Relaxed structures: amorphous As20Te42S20Se18

A learned potential made each cell by melting and quenching, and DFT then relaxed it at 0 K.

A cell of the glass, with its volume free (20 As, 20 S, 18 Se and 42 Te atoms), relaxed in r2SCAN+rVV10:
100
Lattice="14.7198 0 0 0 14.7198 0 0 0 14.7198" pbc="T T T"
Te 10.04 3.913 0.166
Te 4.093 1.873 0.291
As 13.489 2.459 0.345
Te 9.555 9.681 0.274
As 2.171 9.677 0.569
Te 8.865 0.737 0.786
Te 6.861 6.685 1.013
As 5.258 10.5 1.131
Te 0.404 4.44 1.16
S 10.592 7.713 1.258
Te 7.686 12.973 1.417
As 12.896 13.919 1.725
Te 3.445 14.332 1.67
S 14.396 0.951 1.754
Se 2.142 7.628 1.937
S 3.207 11.018 2.055
Te 3.793 3.876 2.179
Te 14.617 12.047 2.298
Te 6.589 3.958 2.647
Se 10.225 4.584 2.617
S 11.208 11.005 2.858
S 8.747 1.371 3.096
Te 6.032 8.807 3.059
Te 5.699 13.854 3.19
As 10.8 2.23 3.335
Te 8.74 10.052 3.338
S 12.115 14.277 3.845
Te 13.108 8.138 3.873
Te 1.088 8.736 3.962
Te 1.626 1.205 4.559
Te 9.561 7.794 4.636
Se 3.814 6.075 4.739
As 11.236 12.265 4.685
Te 13.136 5.567 4.82
As 14.647 13.052 4.898
S 6.996 3.654 5.072
Se 1.978 11.786 5.335
S 10.59 2.686 5.554
S 13.142 11.502 5.705
As 7.006 5.726 6.011
Te 3.846 0.705 6.119
As 4.056 4.104 6.177
As 1.82 6.464 6.189
Se 8.382 14.46 6.299
As 10.667 0.632 6.587
Te 10.713 9.709 6.782
Te 0.155 1.739 6.853
Se 5.307 12.069 6.995
Se 9.106 5.459 7.236
Se 6.945 8.87 7.22
S 2.123 4.481 7.298
Te 2.775 13.071 7.419
Te 13.679 6.317 7.458
S 2.958 7.962 7.529
Te 6.951 1.355 7.598
Se 0.01 14.032 7.564
Se 5.538 5.083 7.839
As 5.22 10.133 8.421
Te 12.418 4.058 8.49
S 10.43 1.601 8.609
As 8.735 9.747 8.566
Te 11.815 11.875 8.562
Se 0.168 9.724 8.9
As 8.157 6.204 9.346
As 1.582 7.818 9.32
Te 6.565 14.388 9.819
S 9.366 8.009 9.926
As 10.037 14.442 9.95
Te 4.285 3.117 10.188
S 0.784 3.37 10.28
Te 13.146 8.54 10.339
S 6.423 10.67 10.256
Se 2.522 0.231 10.369
S 10.775 10.863 10.536
As 11.573 5.477 10.596
Se 9.315 4.689 10.852
Se 12.308 14.143 10.867
As 13.541 2.547 11.053
Te 0.887 13.125 11.137
Te 4.435 11.935 11.296
Te 4.232 6.341 11.414
Te 2.973 8.852 11.36
Te 6.328 1.836 11.507
As 2.214 2.285 11.692
S 9.574 1.013 11.85
Te 8.993 12.02 11.882
S 12.591 4.284 12.244
Te 12.81 10.077 12.61
As 11.306 0.115 12.985
Se 2.278 12.201 12.991
Se 14.453 1.416 13.1
Te 1.36 5.15 13.41
Te 6.038 12.76 13.401
S 10.436 12.796 13.643
Se 3.91 5.567 13.835
Te 7.313 8.724 13.764
Te 7.354 4.325 14.162
Te 12.066 6.762 14.347
S 4.194 9.181 14.338
Se 13.914 8.523 14.364

A cell of the glass, with its volume free (20 As, 20 S, 18 Se and 42 Te atoms), relaxed in r2SCAN+rVV10:
100
Lattice="14.6126 0 0 0 14.6126 0 0 0 14.6126" pbc="T T T"
S 12.832 11.21 0.195
S 9.961 2.453 0.288
Te 9.665 12.712 0.544
As 13.355 14.387 0.772
Te 3.655 3.351 0.866
As 9.906 4.595 0.859
Se 13.204 7.65 0.86
Se 13.5 2.16 0.988
S 1.583 9.499 1.102
Se 8.123 10.721 1.154
Te 1.839 13.315 1.453
S 6.421 7.86 1.63
As 11.961 9.555 1.584
Se 7.94 14.302 1.599
Se 7.724 4.452 1.804
Te 1.426 4.368 2.31
Te 4.13 12.119 2.335
As 8.208 6.743 2.529
As 3.337 9.574 2.515
As 0.26 8.334 2.614
Te 4.716 1.625 2.741
Te 11.755 13.647 2.787
S 13.438 9.949 3.296
S 3.981 6.537 3.394
As 7.677 10.993 3.484
As 5.612 8.097 3.737
Se 7.916 13.428 3.791
Se 1.015 13.123 3.936
S 10.218 5.067 4.124
Se 9.862 10.311 4.217
Te 13.791 0.357 4.268
Se 2.054 9.516 4.545
Te 1.566 2.879 4.607
S 7.356 6.877 4.591
Se 8.977 1.907 4.741
Te 5.895 3.013 4.806
Te 13.626 5.914 4.777
S 11.308 6.583 4.981
As 2.77 14.438 5.324
Te 2.748 6.908 5.411
S 12.014 2.58 5.833
As 10.024 3.692 5.942
S 4.109 12.718 6.066
Te 3.613 4.092 6.174
Te 13.83 11.161 6.426
Te 10.864 13.549 6.379
As 9.832 10.97 6.527
As 13.558 4.04 6.707
S 7.728 11.58 6.885
Te 8.698 0.609 7.083
Se 1.142 14.498 7.061
S 5.41 8.887 7.184
Te 12.486 9 7.421
S 0.036 7.947 7.623
S 8.718 8.408 7.59
Te 6.35 5.316 7.827
As 3.557 10.056 7.827
As 4.822 13.632 7.998
S 12.229 5.026 8.212
Se 2.979 0.664 8.394
Te 1.479 4.521 8.417
As 7.137 9.814 8.365
Se 0.63 11.473 8.563
S 11.646 13.152 8.586
Te 6.774 2.893 9.046
Te 13.468 1.504 9.444
Te 8.631 6.527 9.395
Se 4.577 11.652 9.392
S 2.799 8.651 9.49
As 0.584 9.15 9.492
Te 9.553 13.992 9.943
Te 13.939 5.48 10.037
Te 3.533 5.189 10.323
Te 10.867 1.947 10.363
S 11.109 6.768 10.635
Te 4.303 2.646 10.702
Se 7.094 0.326 10.805
Te 0.21 13.404 10.974
As 10.137 9.779 11.208
Te 8.2 4.121 11.272
Se 11.989 11.394 11.329
Te 0.036 2.983 11.583
Te 6.727 8.526 11.586
Te 7.997 11.257 11.614
Te 3.566 13.815 12.168
Te 1.006 11.133 12.393
Te 1.103 6.943 12.52
Te 5.604 5.783 12.565
As 11.208 6.871 12.825
As 13.239 10.058 12.895
Te 1.186 0.514 13.032
Te 11.853 0.065 13.164
Te 7.189 1.141 13.21
S 10.289 8.935 13.298
Te 4.824 9.77 13.285
Se 9.105 5.778 13.445
As 11.956 2.599 13.762
Se 0.887 4.817 13.858
Te 3.674 7.322 13.899
Te 5.424 13.823 14.156

A cell of the glass, with its volume free (20 As, 20 S, 18 Se and 42 Te atoms), relaxed in r2SCAN+rVV10:
100
Lattice="14.7084 0 0 0 14.7084 0 0 0 14.7084" pbc="T T T"
Te 10.981 2.511 0.138
Se 6.191 11.988 0.38
As 5.641 1.108 0.576
Te 10.974 7.276 0.699
Se 8.412 7.5 0.656
As 3.849 12.403 0.759
Se 3.54 0.085 1.142
Se 1.433 3.72 1.113
Te 0.079 1.516 1.208
Te 14.542 5.726 1.206
Te 12.822 13.458 1.185
Se 9.36 1.458 1.816
As 7.832 3.314 2.058
Te 7.507 13.287 2.139
Te 3.174 6.512 2.293
Te 7.556 9.09 2.473
S 5.964 2.088 2.611
S 10.511 10.762 2.821
As 12.805 10.736 3.035
Te 5.517 5.496 3.29
Se 3.996 9.824 3.328
As 3.779 12.25 3.264
S 1.525 12.424 3.301
Te 10.461 4.888 3.647
As 10.384 8.676 3.696
Te 12.254 2.713 3.77
Te 12.089 14.151 3.806
Te 14.177 5.547 4.142
S 12.666 8.747 4.122
S 6.927 11.913 4.095
S 8.377 3.824 4.218
Te 1.542 3.347 4.49
Te 6.809 7.492 4.637
Se 8.833 0.151 4.783
S 12.977 12.158 4.882
S 3.399 1.603 4.984
As 8.666 12.492 5.474
As 3.313 9.721 5.626
As 1.194 12.465 5.582
Te 0.493 7.589 5.79
S 0.485 14.636 5.763
Te 6.798 1.155 5.975
Se 3.014 7.321 5.968
Se 9.508 9.051 6.021
Se 3.442 13.09 6.44
As 12.331 2.759 6.457
As 2.445 0.602 6.726
S 5.289 9.995 6.699
Te 0.236 3.368 6.945
As 11.473 10.008 7.042
S 12.05 0.62 7.138
Se 6.405 4.957 7.3
Se 7.208 12.911 7.319
As 4.192 4.034 7.388
Se 9.918 5.375 7.49
S 8.264 1.75 7.83
S 13.537 12.627 8.171
As 13.943 0.154 8.429
S 10.451 11.532 8.406
S 11.86 8.306 8.521
S 4.945 2.277 8.625
S 0.224 9.787 8.566
As 9.792 7.468 8.727
Te 4.356 10.77 8.814
Te 8.133 10.923 8.775
As 7.004 3.237 8.985
Te 3.268 5.552 9.432
S 12.452 3.559 9.6
As 10.247 4.268 9.615
As 0.03 11.667 9.854
Te 13.906 5.588 10.147
Te 5.298 8.483 10.143
Te 1.131 8.407 10.324
Te 1.408 3.732 10.44
Te 2.273 14.586 10.371
Te 8.568 13.497 10.464
Se 12.841 14.691 10.626
Se 10.504 6.35 10.812
S 12.924 11.077 11.186
Te 9.721 1.213 11.45
Te 5.697 5.03 11.463
Se 6.088 1.254 11.68
Te 9.364 9.505 11.651
Te 13.707 1.994 11.881
Te 2.976 12.53 12.029
Te 13.453 8.931 12.199
As 4.399 2.849 12.266
Te 6.748 8.981 12.388
Se 7.929 4.462 12.771
Te 9.426 12.055 12.751
Te 13.54 5.662 12.997
As 7.852 2.104 13.123
Te 1.173 0.869 13.342
Se 3.056 9.232 13.785
Te 0.726 12.74 13.797
Te 11.091 14.633 13.768
Te 3.703 6.788 14.292
Te 0.575 9.546 14.395
S 4.774 3.101 14.494
Te 11.859 9.798 14.62

A cell of the glass, with its volume free (20 As, 20 S, 18 Se and 42 Te atoms), relaxed in r2SCAN+rVV10:
100
Lattice="14.7844 0 0 0 14.7844 0 0 0 14.7844" pbc="T T T"
Te 10.448 6.065 0.096
As 8.237 0.488 0.453
Te 13.085 6.959 0.536
As 5.602 7.613 0.629
Te 2.486 10.261 0.906
S 10.319 0.747 1.267
Te 2.988 0.768 1.327
Te 12.37 12.217 1.6
Se 11.434 4.021 1.692
S 7.388 8.55 1.657
Te 1.408 6.901 1.756
Se 0.921 4.379 2.032
Te 9.238 11.838 2.14
Te 0.559 0.231 2.273
Te 5.095 5.479 2.26
S 11.489 8.857 2.436
Se 6.668 12.003 2.505
As 8.494 3.584 2.795
Te 3.148 11.811 3.1
As 6.201 9.74 3.187
As 9.449 0.283 3.329
As 13.055 10.253 3.282
Se 6.375 2.392 3.358
As 11.878 6.905 3.578
S 8.528 5.632 3.78
Te 2.496 3.697 3.971
Se 1.07 12.927 3.97
Se 14.191 7.405 4.263
S 11.19 14.088 4.353
Se 9.832 2.424 4.465
Te 13.299 3.127 4.597
As 9.895 12.19 4.702
Te 5.552 6.336 4.825
Se 7.97 9.516 4.825
Se 11.829 10.869 5.28
Te 3.154 0.177 5.406
S 6.822 14.485 5.402
As 9.988 5.309 5.53
S 10.778 7.426 5.567
As 6.631 1.949 5.685
Te 2.894 6.406 5.731
Te 1.222 10.069 6.056
Te 0.748 2.835 6.187
S 4.448 2.002 6.382
As 12.156 1.755 6.649
Te 14.248 6.325 6.558
As 6.624 10.141 6.731
Se 3.206 8.746 6.891
Te 3.855 12.908 7.191
Se 8.558 5.336 7.489
As 6.31 13.91 7.528
S 14.037 1.186 7.65
S 7.581 12.021 7.673
S 11.559 3.654 7.822
Te 14.109 8.893 7.756
As 9.391 3.112 8.072
Te 8.085 8.624 8.301
Te 13.427 12.152 8.408
Te 3.338 4.351 8.555
Te 9.89 14.771 8.768
Te 5.86 7.067 8.91
Te 11.058 10.82 8.973
Te 12.473 6.663 9.632
As 4.473 10.392 9.678
Se 1.96 0.57 9.761
Te 3.905 2.109 10.209
Te 14.379 4.726 10.155
Te 1.982 6.161 10.183
As 1.331 10.264 10.24
Se 8.998 3.432 10.428
Te 6.766 11.406 10.594
Se 14.658 12.185 10.624
S 4.781 8.332 10.662
Te 10.051 12.687 10.698
As 13.456 0.443 10.969
As 10.078 1.382 11.046
S 12.169 2.3 10.972
S 0.583 1.614 11.229
S 3.162 11.14 11.322
Se 6.211 14.358 11.51
Te 12.804 8.264 11.888
Se 0.703 8.699 11.952
Te 5.348 5.467 12.496
Te 9.837 7.866 12.457
Te 5.998 1.827 12.893
S 6.322 11.064 12.971
Te 9.659 10.44 13.399
Te 2.914 14.094 13.633
Te 13.129 14.576 13.574
As 6.362 13.248 13.651
S 8.22 2.242 13.789
S 8.652 13.553 13.819
Te 12.355 11.014 13.863
S 13.965 5.046 14.083
S 6.933 6.305 14.108
Se 2.217 6.686 14.093
Te 3.437 4.411 14.164
As 12.268 3.526 14.291
Te 1.05 12.298 14.324
Se 14.147 1.913 14.525

A cell of the glass, with its volume free (20 As, 20 S, 18 Se and 42 Te atoms), relaxed in r2SCAN+rVV10:
100
Lattice="14.7103 0 0 0 14.7103 0 0 0 14.7103" pbc="T T T"
Te 6.027 9.903 0.165
S 9.731 9.025 0.311
As 13.829 3.929 0.498
Te 4.518 13.306 0.543
S 1.101 11.83 0.645
Te 11.109 1.642 0.703
As 6.629 2.853 0.755
As 0.315 9.742 1.014
Se 12.782 10.638 1.046
As 12.705 14.324 1.054
Te 1.002 0.603 1.35
Te 3.728 1.228 1.446
Te 2.759 4.17 1.416
As 11.602 8.533 1.435
Te 8.555 10.842 1.542
As 2.971 11.66 1.928
Te 7.435 13.976 2.044
Te 8.34 5.955 2.229
Se 11.219 12.998 2.529
Te 6.187 9.602 2.978
Te 3.016 6.644 3.131
S 12.106 5.607 3.204
As 0.406 6.182 3.193
Se 9.77 14.689 3.195
S 10.828 8.868 3.528
As 0.737 2.853 3.681
Se 2.404 13.286 3.651
S 5.28 3.584 4.017
Te 9.847 4.525 4.007
Se 14.338 8.203 4.174
Se 6.296 14.697 4.229
S 13.432 2.019 4.33
Te 3.394 9.338 4.274
Te 0.123 12.5 4.467
As 12.063 7.322 4.636
S 0.462 4.778 5.098
Se 2.215 1.639 5.192
Te 7.299 3.37 5.4
S 7.733 11.792 5.367
As 13.056 3.772 5.761
As 7.976 13.972 5.835
Te 3.719 3.573 5.867
S 11.629 13.281 6.083
Te 6.258 5.989 6.165
Te 0.759 10.807 6.533
Te 10.436 1.907 6.579
Te 4.864 8.85 6.581
Te 11.618 11.002 6.976
Te 8.854 10.37 7.067
As 4.969 12.587 7.234
As 9.722 7.025 7.312
S 14.187 6.891 7.585
Se 6.399 14.466 7.617
Te 14.579 0.777 7.68
S 14.151 3.195 7.664
Se 3.107 14.072 7.665
As 10.682 14.302 7.838
Se 11.171 5.3 8.265
Te 1.71 6.326 8.251
S 10.589 8.671 8.507
Te 8.639 2.673 8.598
Te 7.395 6.673 8.624
Te 1.286 12.584 8.618
Te 2.972 8.736 8.656
As 12.732 6.76 9.408
Se 5.101 11.499 9.39
Te 12.664 0.161 9.512
Te 7.703 11.519 9.924
Te 1.512 2.264 10.271
Te 4.342 4.933 10.429
Se 14.188 9.928 10.43
Te 10.237 3.259 10.714
Se 13.798 5.057 10.735
Te 10.674 12.017 10.925
S 4.769 0.308 11.123
S 6.218 3.508 11.179
Te 9.125 7.801 11.329
Se 5.421 8.603 11.296
Te 2.432 0.075 11.647
S 2.553 4.028 11.694
Te 11.945 9.635 11.653
Se 2.858 10.716 11.829
Se 9.836 0.965 11.879
As 0.496 10.873 12.407
As 4.992 2.123 12.527
As 3.259 8.404 12.467
Te 6.931 12.24 12.581
As 13.141 6.17 12.776
As 12.036 1.158 12.921
Te 7.018 7.514 12.96
Te 9.575 12.639 13.383
S 0.376 8.947 13.578
S 12.56 13.721 13.556
S 6.771 1.385 13.727
S 12.103 4.414 13.794
Se 0.284 2.087 14.071
Se 0.356 5.773 14.191
S 3.846 8.474 14.607
Te 8.636 4.399 14.707
Te 5.03 4.79 14.678
